Relaxed structures: Pm-3m CsPbF3(110) on P4mm BaTiO3(100)

3 cells of CsPbF3(110) on 6 of BaTiO3(100), with [1-11] along [010]; the film is strained by +3.0% and −4.4% in the plane and +1.3% along its normal. The learned potential PET-MAD placed the film on the substrate, for up to three pairs of terminations. DFT then relaxed up to 6 Å on each side of the interface, with the rest of the substrate held and the rest of the film rigid, and the same atoms of each slab alone.

The interface (30 Ba, 18 Cs, 54 F, 90 O, 18 Pb and 30 Ti atoms), relaxed in r2SCAN+rVV10:
240
Lattice="7.9523 0 0 0 12.1137 0 0 0 51.2" pbc="T T F"
O 1.981 1.968 6.639
O 5.957 1.968 6.639
O 1.981 6.006 6.639
O 5.957 6.006 6.639
O 1.981 10.044 6.639
O 5.957 10.044 6.639
Ba 0.01 0.02 6.685
Ba 3.986 0.02 6.685
Ba 0.01 4.058 6.685
Ba 3.986 4.058 6.685
Ba 0.01 8.096 6.685
Ba 3.986 8.096 6.685
Ti 2.004 2.074 8.532
Ti 5.98 2.074 8.532
O 1.986 3.969 8.542
O 5.962 3.969 8.542
Ti 2.004 6.112 8.532
Ti 5.98 6.112 8.532
O 1.986 8.007 8.542
O 5.962 8.007 8.542
Ti 2.004 10.15 8.532
Ti 5.98 10.15 8.532
O 1.986 12.045 8.542
O 5.962 12.045 8.542
O 3.968 1.98 8.55
O 7.944 1.98 8.55
O 3.968 6.018 8.55
O 7.944 6.018 8.55
O 3.968 10.056 8.55
O 7.944 10.056 8.55
Ba 0.004 0.014 10.59
Ba 3.98 0.014 10.59
O 1.986 1.972 10.58
O 5.962 1.972 10.58
Ba 0.004 4.052 10.59
Ba 3.98 4.052 10.59
O 1.986 6.01 10.58
O 5.962 6.01 10.58
Ba 0.004 8.089 10.59
Ba 3.98 8.089 10.59
O 1.986 10.048 10.58
O 5.962 10.048 10.58
O 0 1.974 12.55
O 3.976 1.974 12.55
Ti 1.988 2.087 12.55
Ti 5.964 2.087 12.55
O 1.988 3.953 12.55
O 5.964 3.953 12.55
O 0 6.012 12.55
O 3.976 6.012 12.55
Ti 1.988 6.125 12.55
Ti 5.964 6.125 12.55
O 1.988 7.991 12.55
O 5.964 7.991 12.55
O 0 10.05 12.55
O 3.976 10.05 12.55
Ti 1.988 10.163 12.55
Ti 5.964 10.163 12.55
O 1.988 12.029 12.55
O 5.964 12.029 12.55
Ba 0 0.013 14.538
Ba 3.976 0.013 14.538
O 1.988 1.974 14.538
O 5.964 1.974 14.538
Ba 0 4.051 14.538
Ba 3.976 4.051 14.538
O 1.988 6.012 14.538
O 5.964 6.012 14.538
Ba 0 8.088 14.538
Ba 3.976 8.088 14.538
O 1.988 10.05 14.538
O 5.964 10.05 14.538
O 0 1.974 16.526
O 3.976 1.974 16.526
Ti 1.988 2.087 16.526
Ti 5.964 2.087 16.526
O 1.988 3.953 16.526
O 5.964 3.953 16.526
O 0 6.012 16.526
O 3.976 6.012 16.526
Ti 1.988 6.125 16.526
Ti 5.964 6.125 16.526
O 1.988 7.991 16.526
O 5.964 7.991 16.526
O 0 10.05 16.526
O 3.976 10.05 16.526
Ti 1.988 10.163 16.526
Ti 5.964 10.163 16.526
O 1.988 12.029 16.526
O 5.964 12.029 16.526
Ba 0 0.013 18.514
Ba 3.976 0.013 18.514
O 1.988 1.974 18.514
O 5.964 1.974 18.514
Ba 0 4.051 18.514
Ba 3.976 4.051 18.514
O 1.988 6.012 18.514
O 5.964 6.012 18.514
Ba 0 8.088 18.514
Ba 3.976 8.088 18.514
O 1.988 10.05 18.514
O 5.964 10.05 18.514
O 3.954 1.967 20.501
O 7.923 1.972 20.497
Ti 2.038 2.101 20.502
Ti 6.01 2.099 20.491
O 1.977 3.944 20.501
O 5.951 3.939 20.498
O 3.943 6.015 20.504
O 7.921 6.008 20.493
Ti 2.029 6.137 20.499
Ti 6.014 6.138 20.499
O 1.965 7.985 20.5
O 5.952 7.983 20.506
O 3.934 10.046 20.501
O 7.909 10.047 20.513
Ti 2.044 10.172 20.491
Ti 6.019 10.171 20.497
O 1.976 12.014 20.501
O 5.949 12.016 20.505
Ba 0.011 0.036 22.502
Ba 3.993 0.019 22.536
O 2.004 1.964 22.474
O 5.984 1.968 22.498
Ba 7.937 4.048 22.524
Ba 3.972 4.055 22.508
O 1.967 6.016 22.483
O 5.987 5.996 22.482
Ba 3.962 8.084 22.504
Ba 7.95 8.082 22.54
O 1.975 10.042 22.499
O 5.923 10.043 22.498
Ti 1.923 2.134 24.432
Ti 5.882 2.112 24.434
O 2.011 3.948 24.424
O 4.036 5.977 24.416
Ti 1.874 6.095 24.438
Ti 5.869 6.123 24.431
Ti 1.983 10.224 24.42
Ti 6.048 10.191 24.427
O 0.082 1.928 24.495
O 4.054 1.975 24.47
O 5.991 3.92 24.497
O 0.048 6.002 24.502
O 2.034 7.939 24.533
O 5.919 7.95 24.476
O 7.922 10.042 24.455
O 1.995 12.008 24.453
O 5.993 11.991 24.487
O 3.911 9.958 24.554
Pb 3.865 8.272 26.258
F 6.124 1.821 26.429
F 2.09 1.984 26.355
F 2.22 5.926 26.373
F 5.806 5.973 26.426
F 5.879 9.935 26.358
F 1.907 10.032 26.405
Pb 7.901 0.142 26.658
Pb 4.04 4.1 26.705
Cs 7.891 8.015 26.985
Cs 0.061 3.998 27.071
Cs 3.951 12.08 27.142
F 3.808 9.401 28.422
F 5.442 4 28.507
F 2.647 4.07 28.542
F 6.646 11.547 28.488
F 0.87 1.108 28.592
F 1.7 7.383 29.106
Pb 2.559 2.11 30.081
Pb 5.406 10.041 30.061
Pb 0.206 6.009 30.171
Cs 4.126 6.13 30.258
Cs 1.455 10.117 30.263
Cs 6.516 1.9 30.378
F 6.784 7.805 30.362
F 4.029 11.852 30.355
F 1.069 3.63 30.738
F 1.352 0.988 31.808
F 4.003 3.006 31.808
F 6.653 5.026 31.808
F 1.352 7.044 31.808
F 4.003 9.063 31.808
F 6.653 11.082 31.808
F 6.653 1.997 33.528
Cs 1.352 4.016 33.528
Pb 5.328 4.016 33.528
F 4.003 6.035 33.528
Pb 2.677 8.054 33.528
Cs 6.653 8.054 33.528
F 1.352 10.073 33.528
Pb 0.027 12.092 33.528
Cs 4.003 12.092 33.528
F 1.352 0.988 35.248
F 4.003 3.006 35.248
F 6.653 5.026 35.248
F 1.352 7.044 35.248
F 4.003 9.063 35.248
F 6.653 11.082 35.248
Pb 2.677 1.997 36.969
Cs 6.653 1.997 36.969
F 1.352 4.016 36.969
Pb 0.027 6.035 36.969
Cs 4.003 6.035 36.969
F 6.653 8.054 36.969
Cs 1.352 10.073 36.969
Pb 5.328 10.073 36.969
F 4.003 12.092 36.969
F 1.352 0.988 38.689
F 4.003 3.006 38.689
F 6.653 5.026 38.689
F 1.352 7.044 38.689
F 4.003 9.063 38.689
F 6.653 11.082 38.689
F 6.726 2.21 40.189
F 4.075 6.248 40.189
F 1.424 10.285 40.189
Cs 1.373 4.031 40.349
Cs 6.675 8.069 40.349
Cs 4.024 12.107 40.349
Pb 0.019 0.047 40.387
Pb 5.32 4.085 40.387
Pb 2.67 8.123 40.387
F 3.85 2.662 41.9
F 1.199 6.7 41.9
F 6.5 10.738 41.9
F 1.479 1.002 42.069
F 6.781 5.04 42.069
F 4.13 9.078 42.069
F 4.305 0.093 43.422
F 1.655 4.131 43.422
F 6.956 8.169 43.422
Cs 6.842 2.084 43.477
Cs 4.191 6.122 43.477
Cs 1.54 10.16 43.477
Pb 2.884 2.129 43.817
Pb 0.233 6.167 43.817
Pb 5.534 10.205 43.817
F 4.564 3.428 44.527
F 1.913 7.466 44.527
F 7.215 11.504 44.527

The strained slab of Pm-3m CsPbF3(110) alone (18 Cs, 54 F and 18 Pb atoms), relaxed in r2SCAN+rVV10:
90
Lattice="7.9523 0 0 0 12.1137 0 0 0 32" pbc="T T F"
F 1.907 1.406 6.787
F 7.204 5.435 6.765
F 4.556 9.477 6.769
Pb 0.239 0.088 7.48
Pb 5.536 4.125 7.474
Pb 2.888 8.168 7.475
Cs 4.195 0.058 7.795
Cs 1.537 4.102 7.796
Cs 6.835 8.126 7.795
F 6.959 2.062 7.889
F 4.314 6.105 7.883
F 1.676 10.15 7.89
F 4.138 3.026 9.222
F 1.488 7.06 9.22
F 6.792 11.076 9.213
F 1.207 0.595 9.387
F 6.522 4.638 9.373
F 3.875 8.669 9.375
Cs 6.659 2.01 10.935
Pb 2.651 2.066 10.879
Cs 4.008 6.041 10.931
Pb 0.001 6.104 10.881
Cs 1.356 10.074 10.933
Pb 5.303 10.141 10.88
F 4.068 0.241 11.086
F 1.411 4.276 11.093
F 6.713 8.313 11.096
F 1.344 0.972 12.564
F 3.995 2.99 12.564
F 6.646 5.009 12.564
F 1.344 7.028 12.564
F 3.995 9.047 12.564
F 6.646 11.066 12.564
F 6.646 1.981 14.284
Cs 1.344 4 14.284
Pb 5.32 4 14.284
F 3.995 6.019 14.284
Pb 2.669 8.038 14.284
Cs 6.646 8.038 14.284
F 1.344 10.057 14.284
Pb 0.019 12.076 14.284
Cs 3.995 12.076 14.284
F 1.344 0.972 16.004
F 3.995 2.99 16.004
F 6.646 5.009 16.004
F 1.344 7.028 16.004
F 3.995 9.047 16.004
F 6.646 11.066 16.004
Pb 2.669 1.981 17.725
Cs 6.646 1.981 17.725
F 1.344 4 17.725
Pb 0.019 6.019 17.725
Cs 3.995 6.019 17.725
F 6.646 8.038 17.725
Cs 1.344 10.057 17.725
Pb 5.32 10.057 17.725
F 3.995 12.076 17.725
F 1.344 0.972 19.445
F 3.995 2.99 19.445
F 6.646 5.009 19.445
F 1.344 7.028 19.445
F 3.995 9.047 19.445
F 6.646 11.066 19.445
F 6.718 2.193 20.945
F 4.067 6.231 20.945
F 1.416 10.269 20.945
Pb 0.011 0.031 21.143
Cs 1.366 4.015 21.105
Pb 5.312 4.069 21.143
Pb 2.662 8.107 21.143
Cs 6.667 8.053 21.105
Cs 4.016 12.09 21.105
F 3.842 2.646 22.656
F 1.191 6.684 22.656
F 6.493 10.721 22.656
F 1.472 0.986 22.825
F 6.773 5.024 22.825
F 4.122 9.062 22.825
F 4.298 0.077 24.178
Cs 6.834 2.068 24.233
F 1.647 4.115 24.178
Cs 4.183 6.106 24.233
F 6.948 8.153 24.178
Cs 1.533 10.144 24.233
Pb 2.876 2.113 24.573
Pb 0.225 6.151 24.573
Pb 5.527 10.189 24.573
F 4.556 3.412 25.283
F 1.905 7.45 25.283
F 7.207 11.488 25.283

The interface (30 Ba, 18 Cs, 54 F, 90 O, 18 Pb and 30 Ti atoms), relaxed in r2SCAN+rVV10:
240
Lattice="7.9523 0 0 0 12.1137 0 0 0 51.84" pbc="T T F"
O 0.096 1.929 6.561
O 4.073 1.929 6.561
O 2.035 3.887 6.582
O 6.011 3.887 6.582
O 0.096 5.967 6.561
O 4.073 5.967 6.561
O 2.035 7.925 6.582
O 6.011 7.925 6.582
O 0.096 10.005 6.561
O 4.073 10.005 6.561
O 2.035 11.963 6.582
O 6.011 11.963 6.582
Ti 1.912 2.096 6.693
Ti 5.888 2.096 6.693
Ti 1.912 6.134 6.693
Ti 5.888 6.134 6.693
Ti 1.912 10.172 6.693
Ti 5.888 10.172 6.693
Ba 3.957 0.009 8.493
Ba 7.934 0.009 8.493
Ba 3.957 4.047 8.493
Ba 7.934 4.047 8.493
Ba 3.957 8.085 8.493
Ba 7.934 8.085 8.493
O 2.011 1.966 8.573
O 5.987 1.966 8.573
O 2.011 6.004 8.573
O 5.987 6.004 8.573
O 2.011 10.042 8.573
O 5.987 10.042 8.573
O 0.048 1.962 10.561
O 4.024 1.962 10.561
Ti 1.919 2.101 10.578
Ti 5.895 2.101 10.578
O 2.007 3.935 10.563
O 5.984 3.935 10.563
O 0.048 6 10.561
O 4.024 6 10.561
Ti 1.919 6.139 10.578
Ti 5.895 6.139 10.578
O 2.007 7.973 10.563
O 5.984 7.973 10.563
O 0.048 10.038 10.561
O 4.024 10.038 10.561
Ti 1.919 10.177 10.578
Ti 5.895 10.177 10.578
O 2.007 12.011 10.563
O 5.984 12.011 10.563
Ba 0 0.013 12.546
Ba 3.976 0.013 12.546
O 1.988 1.974 12.546
O 5.964 1.974 12.546
Ba 0 4.051 12.546
Ba 3.976 4.051 12.546
O 1.988 6.012 12.546
O 5.964 6.012 12.546
Ba 0 8.088 12.546
Ba 3.976 8.088 12.546
O 1.988 10.05 12.546
O 5.964 10.05 12.546
O 0 1.974 14.534
O 3.976 1.974 14.534
Ti 1.988 2.087 14.534
Ti 5.964 2.087 14.534
O 1.988 3.953 14.534
O 5.964 3.953 14.534
O 0 6.012 14.534
O 3.976 6.012 14.534
Ti 1.988 6.125 14.534
Ti 5.964 6.125 14.534
O 1.988 7.991 14.534
O 5.964 7.991 14.534
O 0 10.05 14.534
O 3.976 10.05 14.534
Ti 1.988 10.163 14.534
Ti 5.964 10.163 14.534
O 1.988 12.029 14.534
O 5.964 12.029 14.534
Ba 0 0.013 16.523
Ba 3.976 0.013 16.523
O 1.988 1.974 16.523
O 5.964 1.974 16.523
Ba 0 4.051 16.523
Ba 3.976 4.051 16.523
O 1.988 6.012 16.523
O 5.964 6.012 16.523
Ba 0 8.088 16.523
Ba 3.976 8.088 16.523
O 1.988 10.05 16.523
O 5.964 10.05 16.523
O 0 1.974 18.511
O 3.976 1.974 18.511
Ti 1.988 2.087 18.511
Ti 5.964 2.087 18.511
O 1.988 3.953 18.511
O 5.964 3.953 18.511
O 0 6.012 18.511
O 3.976 6.012 18.511
Ti 1.988 6.125 18.511
Ti 5.964 6.125 18.511
O 1.988 7.991 18.511
O 5.964 7.991 18.511
O 0 10.05 18.511
O 3.976 10.05 18.511
Ti 1.988 10.163 18.511
Ti 5.964 10.163 18.511
O 1.988 12.029 18.511
O 5.964 12.029 18.511
O 1.988 1.966 20.483
O 5.966 1.971 20.541
Ba 0.016 4.061 20.477
Ba 3.962 4.063 20.479
O 2.003 6.009 20.473
O 5.971 5.992 20.468
Ba 3.974 8.092 20.476
Ba 7.945 8.089 20.469
O 1.99 10.053 20.483
O 5.961 10.07 20.484
Ba 0.012 12.108 20.486
Ba 3.956 12.102 20.485
Ti 5.953 2.054 22.441
O 4.001 1.967 22.534
O 7.932 1.977 22.547
O 5.958 3.927 22.52
O 2.007 3.963 22.489
O 0.03 6.04 22.459
O 3.997 6.031 22.494
Ti 1.969 6.128 22.522
Ti 5.944 6.119 22.519
O 1.983 8.013 22.482
O 5.973 8.018 22.499
O 0.001 10.056 22.494
Ti 1.945 10.133 22.536
O 3.986 10.072 22.517
Ti 5.934 10.162 22.548
O 1.988 12.034 22.521
O 5.967 12.074 22.545
Ti 2 2.074 22.552
Ba 0.017 4.051 24.345
Ba 7.936 0.035 24.417
O 2.016 1.984 24.419
Ba 3.994 4.079 24.408
O 1.998 6.038 24.425
O 6.032 5.988 24.366
Ba 3.989 8.088 24.393
Ba 7.911 8.072 24.363
O 1.944 9.984 24.431
O 5.98 10.06 24.434
Ba 3.908 12.092 24.427
O 5.936 1.974 24.705
F 7.732 3.398 26.81
F 4.882 7.529 26.806
F 2.811 11.544 26.864
Pb 5.945 2.058 27.029
F 7.491 0.289 27.084
F 4.286 4.38 27.123
Pb 1.116 10.144 27.354
Pb 3.05 6.308 27.554
Cs 5.273 10.232 27.736
Cs 2.062 2.068 27.791
Cs 6.929 5.916 27.863
F 2.667 8.776 28.19
F 7.528 8.675 28.997
F 1.917 4.947 29.111
F 4.691 0.706 29.165
F 6.807 2.89 29.341
F 1.296 11.193 29.264
F 4.315 6.461 29.374
Pb 0.416 3.988 30.793
Pb 5.784 8.039 30.804
Pb 3.152 12.052 30.779
Cs 7.081 0.165 30.906
Cs 4.415 3.909 30.903
F 1.835 2.089 31
Cs 1.803 8.054 30.974
F 7.087 6.14 31.121
F 4.536 10.175 31.108
F 4.443 0.93 32.486
F 7.094 2.95 32.486
F 1.793 4.968 32.486
F 4.443 6.987 32.486
F 7.094 9.006 32.486
F 1.793 11.025 32.486
Cs 1.793 1.94 34.206
Pb 5.769 1.94 34.206
F 4.443 3.959 34.206
Pb 3.118 5.978 34.206
Cs 7.094 5.978 34.206
F 1.793 7.997 34.206
Pb 0.467 10.016 34.206
Cs 4.443 10.016 34.206
F 7.094 12.035 34.206
F 4.443 0.93 35.927
F 7.094 2.95 35.927
F 1.793 4.968 35.927
F 4.443 6.987 35.927
F 7.094 9.006 35.927
F 1.793 11.025 35.927
F 1.793 1.94 37.647
Pb 0.467 3.959 37.647
Cs 4.443 3.959 37.647
F 7.094 5.978 37.647
Cs 1.793 7.997 37.647
Pb 5.769 7.997 37.647
F 4.443 10.016 37.647
Pb 3.118 12.035 37.647
Cs 7.094 12.035 37.647
F 4.443 0.93 39.367
F 7.094 2.95 39.367
F 1.793 4.968 39.367
F 4.443 6.987 39.367
F 7.094 9.006 39.367
F 1.793 11.025 39.367
F 7.167 0.134 40.867
F 4.516 4.171 40.867
F 1.865 8.209 40.867
Cs 1.814 1.955 41.027
Cs 7.116 5.993 41.027
Cs 4.465 10.03 41.027
Pb 5.761 2.009 41.066
Pb 3.11 6.047 41.066
Pb 0.46 10.085 41.066
F 4.29 0.586 42.578
F 1.64 4.624 42.578
F 6.941 8.662 42.578
F 7.222 2.964 42.747
F 4.571 7.002 42.747
F 1.92 11.04 42.747
F 2.095 2.055 44.1
F 7.397 6.093 44.1
F 4.746 10.131 44.1
Cs 7.283 0.008 44.155
Cs 4.632 4.046 44.155
Cs 1.981 8.084 44.155
Pb 3.324 0.053 44.496
Pb 0.673 4.091 44.496
Pb 5.975 8.129 44.496
F 5.005 1.352 45.206
F 2.354 5.39 45.206
F 7.655 9.428 45.206
